Relaxed surfaces of TlMgF3 (P63/mmc)

Miller indices refer to the conventional cell with roughly a = 5.8 Å, c = 14.2 Å. A slab's termination, or an adsorbate's site, needn't be the most stable one. Unless it was free, the lattice is the bulk crystal's, which may come from another functional.

A (10-10) slab (54 F, 18 Mg and 18 Tl atoms), relaxed in r2SCAN+rVV10 with the first 40 atoms held:
90
Lattice="5.8114 0 0 0 14.1172 0 0 0 30.2453" pbc="T T F"
F 1.274 10.588 12.026
F 4.538 10.588 12.026
F 1.632 3.529 12.233
F 4.179 3.529 12.233
Mg 2.906 2.137 12.968
Mg 2.906 4.922 12.968
F 0 8.185 12.98
Tl 2.906 8.478 12.968
Tl 2.906 12.697 12.968
F 0 12.991 12.98
F 1.443 1.126 13.813
F 4.369 1.126 13.813
F 1.443 5.932 13.813
F 4.369 5.932 13.813
F 2.906 3.529 14.439
Mg 0 0 14.646
Tl 0 3.529 14.646
Mg 0 7.059 14.646
Tl 0 10.588 14.646
F 2.906 10.588 14.853
F 1.443 8.185 15.479
F 4.369 8.185 15.479
F 1.443 12.991 15.479
F 4.369 12.991 15.479
F 0 1.126 16.312
Tl 2.906 1.42 16.323
Tl 2.906 5.639 16.323
F 0 5.932 16.312
Mg 2.906 9.196 16.323
Mg 2.906 11.98 16.323
F 1.632 10.588 17.059
F 4.179 10.588 17.059
F 1.274 3.529 17.266
F 4.538 3.529 17.266
Mg 0 2.137 18.001
Mg 0 4.922 18.001
F 2.906 8.185 18.013
Tl 0 8.478 18.001
Tl 0 12.697 18.001
F 2.906 12.991 18.013
F 1.23 3.529 7.366
F 4.581 3.529 7.366
Mg 0 2.175 8.118
Mg 0 4.884 8.118
F 1.468 1.052 8.745
F 4.344 1.052 8.745
F 1.468 6.007 8.745
F 4.344 6.007 8.745
Tl 2.906 3.529 9.358
F 0 3.529 9.606
Mg 2.906 0.109 9.719
Mg 2.906 6.95 9.719
Tl 2.906 10.588 9.7
F 0 10.588 9.812
F 1.535 8.213 10.408
F 4.276 8.213 10.408
F 1.535 12.963 10.408
F 4.276 12.963 10.408
Mg 0 9.18 11.204
Mg 0 11.996 11.204
F 2.906 1.143 11.325
F 2.906 5.916 11.325
Tl 0 1.428 11.365
Tl 0 5.63 11.365
F 1.45 1.136 18.862
F 4.362 1.136 18.862
F 1.45 5.923 18.862
F 4.362 5.923 18.862
F 0 3.529 19.486
Mg 2.906 0.01 19.654
Mg 2.906 7.049 19.654
Tl 2.906 10.588 19.673
Tl 2.906 3.529 19.823
F 0 10.588 19.873
F 1.469 8.204 20.49
F 4.342 8.204 20.49
F 1.469 12.972 20.49
F 4.342 12.972 20.49
F 2.906 1.042 21.311
F 2.906 6.016 21.311
Mg 0 9.231 21.375
Mg 0 11.945 21.375
Tl 0 1.232 21.451
Tl 0 5.827 21.451
F 1.314 10.588 22.084
F 4.497 10.588 22.084
F 0 7.966 22.805
F 0 13.21 22.805
Tl 2.906 8.294 22.892
Tl 2.906 12.882 22.892

A (11-20) slab (72 F, 24 Mg and 24 Tl atoms), relaxed in r2SCAN+rVV10:
120
Lattice="10.0656 0 0 0 14.1172 0 0 0 26.0429" pbc="T T F"
F 6 1.001 7.39
F 7.777 3.529 7.446
F 6 6.058 7.39
F 4.066 8.059 7.39
F 2.289 10.588 7.446
F 4.066 13.116 7.39
Tl 3.7 1.369 8.133
Tl 3.7 5.689 8.133
Tl 6.366 8.428 8.133
Tl 6.366 12.748 8.133
F 8.655 1.1 8.52
F 8.655 5.959 8.52
F 1.411 8.159 8.52
F 1.411 13.017 8.52
Mg 6.938 2.142 8.573
Tl 0.04 3.529 8.594
Mg 6.938 4.916 8.573
Mg 3.128 9.201 8.573
Tl 10.026 10.588 8.594
Mg 3.128 11.975 8.573
F 5.467 3.529 8.66
F 4.598 10.588 8.66
Mg 0 0 9.077
Mg 0 7.059 9.077
F 7.727 3.529 9.926
F 2.339 10.588 9.926
F 5.969 1.116 10.091
F 0.947 1.205 10.117
F 0.947 5.854 10.117
F 5.969 5.942 10.091
F 4.096 8.175 10.091
F 9.118 8.263 10.117
F 9.118 12.913 10.117
F 4.096 13.001 10.091
F 2.537 3.529 10.33
F 7.529 10.588 10.33
Tl 5.073 3.529 11.38
Tl 4.992 10.588 11.38
Mg 5.033 0 11.517
F 0.272 3.529 11.524
Mg 5.033 7.059 11.517
F 9.794 10.588 11.524
F 3.436 1.158 11.595
Mg 1.765 2.164 11.574
Mg 1.765 4.895 11.574
F 3.436 5.9 11.595
F 6.63 8.217 11.595
Mg 8.301 9.223 11.574
Mg 8.301 11.953 11.574
F 6.63 12.959 11.595
Tl 8.393 1.46 11.675
Tl 8.393 5.599 11.675
Tl 1.673 8.518 11.675
Tl 1.673 12.657 11.675
F 2.476 3.529 12.893
F 7.59 10.588 12.893
F 0.893 1.12 13.033
F 5.926 1.12 13.01
F 0.893 5.939 13.033
F 5.926 5.939 13.01
F 4.139 8.178 13.01
F 9.172 8.178 13.033
F 4.139 12.997 13.01
F 9.172 12.997 13.033
F 7.509 3.529 13.15
F 2.557 10.588 13.15
F 8.469 1.158 14.448
Tl 3.36 1.46 14.368
Tl 3.36 5.599 14.368
F 8.469 5.9 14.448
F 1.597 8.217 14.448
Tl 6.705 8.518 14.368
Tl 6.705 12.657 14.368
F 1.597 12.959 14.448
Mg 0 0 14.526
Mg 6.798 2.164 14.469
F 5.305 3.529 14.519
Mg 6.798 4.895 14.469
Mg 0 7.059 14.526
Mg 3.268 9.223 14.469
F 4.761 10.588 14.519
Mg 3.268 11.953 14.469
Tl 0.04 3.529 14.663
Tl 10.025 10.588 14.663
F 7.57 3.529 15.713
F 2.496 10.588 15.713
F 5.98 1.205 15.926
F 5.98 5.854 15.926
F 4.085 8.263 15.926
F 4.085 12.913 15.926
F 0.937 1.116 15.952
F 0.937 5.942 15.952
F 9.129 8.175 15.952
F 9.129 13.001 15.952
F 2.694 3.529 16.117
F 7.372 10.588 16.117
Mg 5.033 0 16.966
Mg 5.033 7.059 16.966
F 0.435 3.529 17.383
Tl 5.073 3.529 17.449
Tl 4.993 10.588 17.449
F 9.631 10.588 17.383
F 3.622 1.1 17.523
Mg 1.905 2.142 17.47
Mg 1.905 4.916 17.47
F 3.622 5.959 17.523
F 6.443 8.159 17.523
Mg 8.161 9.201 17.47
Mg 8.161 11.975 17.47
F 6.443 13.017 17.523
Tl 8.733 1.369 17.91
Tl 8.733 5.689 17.91
Tl 1.333 8.428 17.91
Tl 1.333 12.748 17.91
F 2.744 3.529 18.597
F 7.321 10.588 18.597
F 0.967 1.001 18.653
F 0.967 6.058 18.653
F 9.099 8.059 18.653
F 9.099 13.116 18.653

A (10-10) slab (54 F, 18 Mg and 18 Tl atoms), relaxed in r2SCAN+rVV10:
90
Lattice="5.8114 0 0 0 14.1172 0 0 0 31.1992" pbc="T T F"
Tl 2.906 1.502 7.192
Tl 2.906 5.557 7.192
F 0 1.145 7.274
F 0 5.913 7.274
F 1.36 3.529 8.225
F 4.451 3.529 8.225
Mg 0 2.106 8.863
Mg 0 4.953 8.863
F 1.546 1.137 9.734
F 4.265 1.137 9.734
F 1.546 5.921 9.734
F 4.265 5.921 9.734
F 0 3.529 10.376
Tl 2.906 3.529 10.528
Tl 2.906 10.588 10.521
Mg 2.906 0.14 10.732
Mg 2.906 6.919 10.732
F 0 10.588 10.651
F 1.535 8.194 11.309
F 4.276 8.194 11.309
F 1.535 12.982 11.309
F 4.276 12.982 11.309
Mg 0 9.177 12.049
Mg 0 11.999 12.049
Tl 0 1.492 12.276
Tl 0 5.566 12.276
F 2.906 1.154 12.364
F 2.906 5.905 12.364
F 1.302 10.588 12.825
F 4.51 10.588 12.825
F 1.616 3.529 13.296
F 4.195 3.529 13.296
F 0 8.167 13.82
F 0 13.008 13.82
Tl 2.906 8.49 13.86
Tl 2.906 12.686 13.86
Mg 2.906 2.155 14.03
Mg 2.906 4.904 14.03
F 1.429 1.147 14.827
F 4.382 1.147 14.827
F 1.429 5.912 14.827
F 4.382 5.912 14.827
Tl 0 10.588 15.431
F 2.906 3.529 15.508
Mg 0 0 15.6
Mg 0 7.059 15.6
F 2.906 10.588 15.691
Tl 0 3.529 15.768
F 1.429 8.205 16.372
F 4.382 8.205 16.372
F 1.429 12.971 16.372
F 4.382 12.971 16.372
Mg 2.906 9.214 17.169
Mg 2.906 11.962 17.169
Tl 2.906 1.431 17.339
Tl 2.906 5.628 17.339
F 0 1.109 17.379
F 0 5.95 17.379
F 1.616 10.588 17.904
F 4.195 10.588 17.904
F 1.302 3.529 18.374
F 4.51 3.529 18.374
F 2.906 8.213 18.835
F 2.906 12.963 18.835
Tl 0 8.551 18.924
Tl 0 12.625 18.924
Mg 0 2.119 19.15
Mg 0 4.94 19.15
F 1.535 1.136 19.89
F 4.276 1.136 19.89
F 1.535 5.923 19.89
F 4.276 5.923 19.89
F 0 3.529 20.548
Mg 2.906 7.198 20.467
Mg 2.906 13.978 20.467
Tl 2.906 3.529 20.678
Tl 2.906 10.588 20.671
F 0 10.588 20.823
F 1.546 8.196 21.465
F 4.265 8.196 21.465
F 1.546 12.98 21.465
F 4.265 12.98 21.465
Mg 0 9.164 22.336
Mg 0 12.011 22.336
F 1.36 10.588 22.974
F 4.451 10.588 22.974
F 0 8.204 23.925
F 0 12.972 23.925
Tl 2.906 8.56 24.008
Tl 2.906 12.615 24.008

A (11-26) slab (108 F, 36 Mg and 36 Tl atoms), relaxed in r2SCAN+rVV10:
180
Lattice="10.0656 0 0 0 22.4331 0 0 0 25.3713" pbc="T T F"
F 7.035 3.601 7.057
F 8.102 14.668 7.081
Tl 0.111 6.919 7.224
F 4.886 6.743 7.332
F 6.484 10.386 7.264
F 8.516 21.607 7.375
Tl 2.01 3.209 7.48
Tl 3.02 14.826 7.468
F 1.939 17.185 7.635
F 2.354 5.855 7.928
F 5.574 12.916 7.937
F 9.527 1.676 7.961
F 1.024 13.21 8.035
F 0.857 20.452 7.991
F 4.037 1.837 8.086
Mg 8.423 3.171 8.145
Mg 6.625 14.442 8.114
F 9.346 9.185 8.153
F 4.123 9.276 8.189
Mg 4.982 11.037 8.236
Tl 8.029 19.383 8.235
Mg 3.423 7.459 8.305
Tl 8.575 11.548 8.334
F 5.895 20.51 8.281
Mg 0.02 22.207 8.278
Tl 6.732 8.148 8.377
Mg 1.734 18.847 8.443
Tl 6.469 0.445 8.572
Tl 5.136 4.391 8.552
F 9.476 4.702 8.618
Tl 9.913 15.418 8.743
F 5.579 15.935 8.659
F 1.665 0.56 8.978
F 1.681 8.143 9.001
F 3.368 11.827 8.965
F 3.375 19.354 9.186
Mg 1.683 12.486 9.683
Mg 3.353 1.218 9.766
F 7.437 14.744 9.832
F 7.648 3.534 9.855
F 9.297 7.031 9.902
Mg 0.054 8.896 9.927
F 0.816 10.742 9.912
F 5.889 10.721 9.921
F 2.515 3.132 10.003
F 4.131 7.013 10.041
F 2.524 14.43 9.987
F 0.793 18.306 9.998
Mg 5.02 20.077 9.967
F 4.232 21.925 9.995
F 9.254 21.899 9.988
F 5.897 18.295 10.075
Mg 8.433 5.339 10.238
Mg 6.656 16.553 10.228
Tl 1.756 5.783 10.71
F 0.247 13.449 10.749
F 6.69 5.933 10.764
F 8.444 9.585 10.779
Tl 3.345 17.044 10.764
F 8.388 17.134 10.834
F 6.683 20.824 10.844
F 4.779 2.155 10.858
Tl 5.014 13.268 10.946
Tl 0.025 2.046 11.02
Tl 3.319 9.734 10.963
Tl 1.729 20.99 11.135
F 2.548 1.169 11.646
Mg 6.776 10.217 11.564
F 2.454 12.422 11.587
Mg 8.342 21.444 11.632
Mg 5.064 6.612 11.714
F 0.879 8.443 11.72
F 5.872 8.461 11.742
Mg 10.026 17.853 11.711
F 4.174 4.798 11.787
Mg 1.691 14.276 11.844
F 5.795 15.973 11.833
F 0.87 16.053 11.783
F 4.191 19.661 11.806
F 9.229 19.689 11.816
F 7.637 0.897 11.909
Mg 3.332 3.03 11.897
F 9.254 4.773 11.859
F 7.468 12.096 11.859
Tl 6.633 3.365 12.401
Tl 8.429 14.607 12.433
Tl 10.043 11.126 12.642
F 1.678 18.539 12.643
F 1.646 3.659 12.709
F 3.387 7.335 12.662
F 5.247 11.094 12.653
F 3.355 14.888 12.728
Tl 5.055 22.301 12.729
F 9.851 22.332 12.718
Tl 6.67 18.82 12.939
Tl 8.466 7.629 12.971
F 5.844 6.22 13.512
Mg 1.701 7.964 13.474
F 7.462 10.097 13.462
F 9.303 17.454 13.538
Mg 3.342 19.151 13.527
F 7.63 21.33 13.512
F 9.226 2.533 13.629
F 0.859 6.196 13.585
F 5.869 13.738 13.556
F 0.842 13.766 13.565
F 4.163 17.374 13.589
F 4.153 2.551 13.651
Mg 10.034 4.382 13.658
F 2.484 9.825 13.725
Mg 6.756 11.982 13.74
Mg 5.072 15.574 13.66
Mg 8.323 0.777 13.807
F 2.579 21.005 13.784
Tl 3.304 12.437 14.236
Tl 1.714 1.26 14.408
Tl 5.008 8.948 14.351
Tl 0.019 20.158 14.426
F 0.254 8.839 14.513
F 8.415 12.603 14.527
F 6.711 16.293 14.537
F 6.654 1.408 14.592
F 8.409 5.061 14.608
Tl 1.687 16.383 14.607
F 4.785 19.978 14.623
Tl 3.277 5.211 14.661
Mg 6.665 5.655 15.133
Mg 8.442 16.873 15.143
F 0.902 3.981 15.331
F 9.201 15.132 15.296
F 9.209 0.272 15.45
Mg 4.979 2.097 15.445
F 2.517 7.862 15.368
F 0.8 11.502 15.376
F 5.844 11.527 15.383
Mg 0.013 13.349 15.404
F 4.24 15.12 15.374
F 2.509 18.996 15.384
F 4.217 0.252 15.46
F 5.801 3.962 15.469
F 7.451 7.46 15.516
F 7.661 18.683 15.539
Mg 1.679 9.776 15.606
Mg 3.35 20.941 15.689
F 1.658 14.073 16.185
F 3.352 2.85 16.37
F 3.367 10.434 16.393
F 1.665 21.6 16.406
Tl 5.186 18.009 16.628
F 9.52 17.492 16.712
F 5.622 6.292 16.753
Tl 9.963 6.602 16.819
Tl 8.629 10.548 16.799
Mg 3.299 14.579 16.928
Tl 8.366 2.846 16.994
Tl 6.523 21.879 17.037
Mg 1.609 3.535 17.067
Mg 5.013 11.22 17.093
F 9.203 12.917 17.09
Tl 7.069 14.043 17.136
Mg 0.051 22.39 17.135
F 0.91 1.717 17.182
F 5.752 1.808 17.218
Mg 6.676 7.822 17.226
F 0.996 9.157 17.286
Mg 8.473 18.984 17.257
F 4.008 20.216 17.337
F 2.679 5.138 17.444
F 5.571 9.317 17.41
F 4.175 12.974 17.381
F 9.524 20.511 17.434
F 3.094 16.242 17.736
Tl 3.023 7.785 17.892
Tl 2.012 18.601 17.903
F 0.147 4.251 18.039
F 6.582 11.819 17.996
F 8.615 0.607 18.107
Tl 4.922 4.075 18.147
F 8.063 7.393 18.314
F 6.997 18.759 18.29

A (21-30) slab (108 F, 36 Mg and 36 Tl atoms), relaxed in r2SCAN+rVV10 with the first 81 atoms held:
180
Lattice="14.1172 0 0 0 15.3754 0 0 0 27.8871" pbc="T T F"
F 3.529 8.921 11.489
F 8.185 14.838 11.647
F 12.991 14.838 11.647
F 8.185 7.135 11.66
F 12.991 7.135 11.66
F 1.126 5.499 11.975
F 5.932 5.499 11.975
Tl 1.42 13.179 11.967
Tl 5.639 13.179 11.967
Mg 9.196 13.179 11.967
Mg 11.98 13.179 11.967
F 3.529 3.912 12.088
F 10.588 11.735 12.244
F 3.529 11.328 12.323
F 10.588 3.776 12.479
F 8.185 2.189 12.592
F 12.991 2.189 12.592
Mg 2.137 9.884 12.601
Mg 4.922 9.884 12.601
Tl 8.478 9.884 12.601
Tl 12.697 9.884 12.601
F 1.126 0.553 12.907
F 5.932 0.553 12.907
F 1.126 8.225 12.92
F 5.932 8.225 12.92
F 10.588 14.142 13.078
Mg 0 6.589 13.235
Tl 3.529 6.589 13.235
Mg 7.059 6.589 13.235
Tl 10.588 6.589 13.235
F 3.529 14.413 13.391
F 8.185 4.954 13.549
F 12.991 4.954 13.549
F 8.185 12.626 13.563
F 12.991 12.626 13.563
Tl 1.42 3.295 13.869
Tl 5.639 3.295 13.869
Mg 9.196 3.295 13.869
Mg 11.98 3.295 13.869
F 1.126 10.99 13.878
F 5.932 10.99 13.878
F 3.529 9.403 13.99
F 10.588 1.851 14.147
F 3.529 1.444 14.225
F 10.588 9.267 14.381
Mg 2.137 0 14.503
Mg 4.922 0 14.503
Tl 8.478 0 14.503
Tl 12.697 0 14.503
F 8.185 7.68 14.494
F 12.991 7.68 14.494
F 1.126 6.044 14.809
F 5.932 6.044 14.809
F 1.126 13.717 14.822
F 5.932 13.717 14.822
F 10.588 4.258 14.98
Mg 0 12.081 15.137
Tl 3.529 12.081 15.137
Mg 7.059 12.081 15.137
Tl 10.588 12.081 15.137
F 3.529 4.528 15.293
F 8.185 2.742 15.465
F 12.991 2.742 15.465
F 8.185 10.445 15.452
F 12.991 10.445 15.452
F 1.126 1.106 15.78
F 5.932 1.106 15.78
Tl 1.42 8.786 15.771
Tl 5.639 8.786 15.771
Mg 9.196 8.786 15.771
Mg 11.98 8.786 15.771
F 3.529 14.894 15.892
F 10.588 7.342 16.049
F 3.529 6.935 16.127
F 10.588 14.759 16.283
Mg 2.137 5.491 16.405
Mg 4.922 5.491 16.405
Tl 8.478 5.491 16.405
Tl 12.697 5.491 16.405
F 8.185 13.171 16.396
F 12.991 13.171 16.396
F 0.837 14.943 7.535
F 6.221 14.943 7.535
F 3.529 13.159 7.689
Tl 1.375 2.125 8.228
Tl 5.684 2.125 8.228
F 3.529 0.235 8.579
F 10.588 8.407 8.697
Mg 2.134 14.144 8.673
Mg 4.925 14.144 8.673
Tl 8.37 14.665 8.703
Tl 12.806 14.665 8.703
F 1.064 12.39 8.936
F 5.994 12.39 8.936
F 8.044 6.687 8.983
F 13.132 6.687 8.983
F 1.05 4.799 9.263
F 6.008 4.799 9.263
Tl 10.588 10.867 9.3
Tl 3.529 11.016 9.34
F 3.529 3.263 9.615
Tl 1.33 7.28 9.642
Tl 5.728 7.28 9.642
F 8.16 9.527 9.572
F 13.016 9.527 9.572
F 8.034 1.501 9.723
F 13.142 1.501 9.723
Mg 0.002 11.049 9.732
Mg 7.057 11.049 9.732
Mg 9.201 7.782 9.975
Mg 11.975 7.782 9.975
F 3.529 13.502 10.143
F 1.168 15.199 10.151
F 5.891 15.199 10.151
Tl 8.417 4.519 10.333
Tl 12.759 4.519 10.333
F 3.529 5.769 10.384
F 10.588 6.403 10.371
F 8.253 12.153 10.63
F 12.923 12.153 10.63
F 10.588 13.688 10.586
Mg 2.165 4.318 10.715
Mg 4.894 4.318 10.715
F 1.189 2.635 11.025
F 5.869 2.635 11.025
F 1.202 10.415 10.993
F 5.856 10.415 10.993
F 10.588 8.89 11.124
Tl 3.529 1.012 11.281
Tl 10.588 1.209 11.347
Mg 0.015 1.075 11.36
Mg 7.044 1.075 11.36
F 1.183 3.747 16.714
F 5.876 3.747 16.714
F 1.156 11.405 16.711
F 5.903 11.405 16.711
Tl 3.529 2.257 16.941
F 10.588 9.699 16.911
Mg 7.145 2.264 16.957
Mg 14.031 2.264 16.957
Tl 10.588 2.082 17.324
F 3.529 9.691 17.258
F 8.106 0.647 17.402
F 13.07 0.647 17.402
F 8.308 8.198 17.411
F 12.868 8.198 17.411
F 1.153 6.519 17.675
F 5.905 6.519 17.675
Mg 9.206 14.371 17.719
Mg 11.969 14.371 17.719
F 3.529 4.986 17.755
F 3.529 12.175 18.031
F 10.588 12.866 17.974
F 10.588 5.228 18.098
Tl 1.323 14.002 18.099
Tl 5.736 14.002 18.099
F 8.096 3.439 18.35
F 13.08 3.439 18.35
Mg 2.15 10.775 18.417
Mg 4.909 10.775 18.417
Mg 7.068 7.56 18.659
Mg 14.108 7.56 18.659
F 10.588 15.372 18.705
F 1.085 9.072 18.828
F 5.973 9.072 18.828
Tl 8.445 11.351 18.819
Tl 12.731 11.351 18.819
Tl 10.588 7.911 18.944
Tl 3.529 7.648 19.04
F 8.072 13.695 19.071
F 13.104 13.695 19.071
F 0.987 11.886 19.386
F 6.072 11.886 19.386
Mg 9.242 4.584 19.471
Mg 11.934 4.584 19.471
F 8.112 6.209 19.475
F 13.064 6.209 19.475
F 10.588 3.197 19.725
F 3.529 10.154 19.691
F 10.588 5.526 20.58

A (21-30) slab (108 F, 36 Mg and 36 Tl atoms), relaxed in r2SCAN+rVV10 with the first 86 atoms held:
180
Lattice="14.1172 0 0 0 15.3754 0 0 0 28.3715" pbc="T T F"
F 3.529 8.921 11.489
F 8.185 14.838 11.647
F 12.991 14.838 11.647
F 8.185 7.135 11.66
F 12.991 7.135 11.66
F 1.126 5.499 11.975
F 5.932 5.499 11.975
Tl 1.42 13.179 11.967
Tl 5.639 13.179 11.967
Mg 9.196 13.179 11.967
Mg 11.98 13.179 11.967
F 3.529 3.912 12.088
F 10.588 11.735 12.244
F 3.529 11.328 12.323
F 10.588 3.776 12.479
F 8.185 2.189 12.592
F 12.991 2.189 12.592
Mg 2.137 9.884 12.601
Mg 4.922 9.884 12.601
Tl 8.478 9.884 12.601
Tl 12.697 9.884 12.601
F 1.126 0.553 12.907
F 5.932 0.553 12.907
F 1.126 8.225 12.92
F 5.932 8.225 12.92
F 10.588 14.142 13.078
Mg 0 6.589 13.235
Tl 3.529 6.589 13.235
Mg 7.059 6.589 13.235
Tl 10.588 6.589 13.235
F 3.529 14.413 13.391
F 8.185 4.954 13.549
F 12.991 4.954 13.549
F 8.185 12.626 13.563
F 12.991 12.626 13.563
Tl 1.42 3.295 13.869
Tl 5.639 3.295 13.869
Mg 9.196 3.295 13.869
Mg 11.98 3.295 13.869
F 1.126 10.99 13.878
F 5.932 10.99 13.878
F 3.529 9.403 13.99
F 10.588 1.851 14.147
F 3.529 1.444 14.225
F 10.588 9.267 14.381
Mg 2.137 0 14.503
Mg 4.922 0 14.503
Tl 8.478 0 14.503
Tl 12.697 0 14.503
F 8.185 7.68 14.494
F 12.991 7.68 14.494
F 1.126 6.044 14.809
F 5.932 6.044 14.809
F 1.126 13.717 14.822
F 5.932 13.717 14.822
F 10.588 4.258 14.98
Mg 0 12.081 15.137
Tl 3.529 12.081 15.137
Mg 7.059 12.081 15.137
Tl 10.588 12.081 15.137
F 3.529 4.528 15.293
F 8.185 2.742 15.465
F 12.991 2.742 15.465
F 8.185 10.445 15.452
F 12.991 10.445 15.452
F 1.126 1.106 15.78
F 5.932 1.106 15.78
Tl 1.42 8.786 15.771
Tl 5.639 8.786 15.771
Mg 9.196 8.786 15.771
Mg 11.98 8.786 15.771
F 3.529 14.894 15.892
F 10.588 7.342 16.049
F 3.529 6.935 16.127
F 10.588 14.759 16.283
Mg 2.137 5.491 16.405
Mg 4.922 5.491 16.405
Tl 8.478 5.491 16.405
Tl 12.697 5.491 16.405
F 8.185 13.171 16.396
F 12.991 13.171 16.396
F 1.126 3.832 16.724
F 5.932 3.832 16.724
F 1.126 11.535 16.711
F 5.932 11.535 16.711
F 10.588 9.749 16.883
F 1.063 15.096 7.403
F 5.996 15.096 7.403
F 3.529 13.205 7.75
Tl 1.547 1.988 7.915
Tl 5.512 1.988 7.915
F 3.529 0.325 8.608
F 10.588 8.491 8.694
Mg 2.088 14.188 8.68
Mg 4.971 14.188 8.68
F 8.047 6.746 8.99
F 13.129 6.746 8.99
F 1.12 12.421 8.985
F 5.939 12.421 8.985
F 1.043 4.897 9.268
F 6.015 4.897 9.268
Tl 10.588 11.01 9.321
Tl 3.529 11.093 9.289
F 3.529 3.239 9.637
Tl 1.38 7.329 9.644
Tl 5.678 7.329 9.644
F 8.139 9.56 9.565
F 13.037 9.56 9.565
Mg 0.011 11.09 9.727
Mg 7.048 11.09 9.727
Mg 9.206 7.866 9.958
Mg 11.97 7.866 9.958
F 1.128 15.363 10.114
F 5.931 15.363 10.114
F 3.529 13.624 10.187
Tl 8.403 4.669 10.291
Tl 12.773 4.669 10.291
F 10.588 6.451 10.331
F 3.529 5.756 10.378
F 10.588 13.718 10.63
Mg 2.147 4.3 10.68
Mg 4.912 4.3 10.68
F 8.251 12.113 10.691
F 12.925 12.113 10.691
F 1.028 2.647 10.927
F 6.031 2.647 10.927
F 1.196 10.446 11.009
F 5.862 10.446 11.009
F 10.588 8.911 11.137
Tl 3.529 1.03 11.224
Mg 0.071 1.022 11.434
Mg 6.987 1.022 11.434
Tl 10.588 0.979 11.417
Mg 7.13 2.273 16.938
Mg 14.046 2.273 16.938
Tl 3.529 2.315 16.955
Tl 10.588 2.265 17.147
F 3.529 9.759 17.234
F 8.086 0.648 17.445
F 13.09 0.648 17.445
F 8.255 8.224 17.363
F 12.921 8.224 17.363
F 3.529 4.952 17.742
F 1.192 6.557 17.68
F 5.866 6.557 17.68
Mg 9.205 14.37 17.692
Mg 11.971 14.37 17.692
F 3.529 12.219 18.041
F 10.588 12.914 17.993
Tl 1.344 14.002 18.081
Tl 5.714 14.002 18.081
F 10.588 5.046 18.185
F 8.186 3.307 18.257
F 12.989 3.307 18.257
Mg 2.147 10.804 18.413
Mg 4.911 10.804 18.413
Mg 7.069 7.58 18.645
Mg 14.106 7.58 18.645
F 10.588 0.055 18.734
Tl 8.439 11.342 18.727
Tl 12.737 11.342 18.727
F 1.081 9.11 18.806
F 5.978 9.11 18.806
Tl 10.588 7.577 19.083
Tl 3.529 7.66 19.051
F 8.102 13.773 19.104
F 13.074 13.773 19.104
F 8.178 6.249 19.387
F 12.997 6.249 19.387
F 0.988 11.924 19.382
F 6.071 11.924 19.382
Mg 9.146 4.482 19.692
Mg 12.03 4.482 19.692
F 3.529 10.18 19.677
F 10.588 2.969 19.763
Tl 8.606 1.307 20.457
Tl 12.57 1.307 20.457
F 10.588 5.465 20.621
F 8.121 3.574 20.969
F 13.055 3.574 20.969

A (0001) slab (36 F, 12 Mg and 12 Tl atoms), relaxed in r2SCAN+rVV10:
60
Lattice="5.8114 0 0 0 10.0656 0 0 0 28.5172" pbc="T T F"
F 1.563 9.13 8.118
F 4.249 9.13 8.118
Mg 0 10.022 8.086
F 0 1.771 8.153
Tl 0 6.345 8.272
Tl 2.906 2.137 8.418
F 1.412 4.132 8.414
F 4.399 4.132 8.414
F 2.906 6.675 8.467
Mg 2.906 8.355 9.312
Mg 0 3.319 9.388
Tl 2.906 5.133 10.433
F 1.268 2.529 10.725
F 4.544 2.529 10.725
F 1.594 7.702 10.74
F 4.218 7.702 10.74
F 2.906 9.874 10.677
F 0 4.805 10.757
Tl 0 10.022 11.007
Mg 0 3.342 12.128
Mg 2.906 8.399 12.102
Tl 2.906 1.725 12.796
Tl 0 6.656 12.756
F 0 1.603 13.083
F 1.407 9.273 13.079
F 4.405 9.273 13.079
F 1.447 4.165 13.158
F 4.365 4.165 13.158
F 2.906 6.742 13.155
Mg 2.906 5.041 14.178
Mg 0 10.057 14.339
F 1.459 0.867 15.359
F 4.352 0.867 15.359
F 2.906 3.429 15.434
F 1.499 5.825 15.438
F 4.312 5.825 15.438
F 0 8.357 15.362
Tl 0 3.308 15.721
Tl 2.906 8.442 15.761
Mg 2.906 1.691 16.39
Mg 0 6.699 16.415
Tl 2.906 5.076 17.51
F 2.906 0.228 17.76
F 1.638 2.504 17.792
F 4.173 2.504 17.792
F 0 5.224 17.84
F 1.312 7.396 17.777
F 4.499 7.396 17.777
Tl 0 9.965 18.084
Mg 2.906 1.714 19.129
Mg 0 6.743 19.206
F 1.493 0.901 20.103
F 4.318 0.901 20.103
Tl 0 2.895 20.099
F 0 8.423 20.05
Tl 2.906 8.754 20.245
F 2.906 3.262 20.364
Mg 2.906 5.076 20.431
F 1.343 5.968 20.4
F 4.468 5.968 20.4
